Relaxed structures from a DFT study of the gas-phase protolysis Zn(C2H5)2 + HN(CH3)2 → Zn(N(CH3)2)(C2H5) + C2H6

They can include metastable forms and fragments. Learned potentials proposed many of the starting structures.

The reactants' complex (6 C, 17 H, 1 N and 1 Zn atoms, singlet), relaxed in ωB97X-D3(BJ):
25
pbc="F F F"
Zn 0.797 -0.146 0.192
C 1.839 -0.248 -1.495
H 2.824 0.226 -1.326
H 2.075 -1.309 -1.7
C 1.186 0.374 -2.738
H 0.232 -0.121 -2.996
H 0.964 1.447 -2.595
H 1.819 0.307 -3.641
C 0.447 -0.338 2.133
H -0.515 -0.871 2.272
H 0.271 0.67 2.558
C 1.543 -1.046 2.944
H 1.303 -1.124 4.021
H 2.509 -0.519 2.869
H 1.719 -2.073 2.581
C -1.902 1.502 0.365
H -1.292 2.41 0.481
H -1.993 1.028 1.353
H -2.912 1.791 0.018
N -1.237 0.575 -0.55
H -1.056 1.032 -1.437
C -2.01 -0.645 -0.787
H -2.102 -1.201 0.159
H -3.027 -0.44 -1.17
H -1.48 -1.282 -1.51
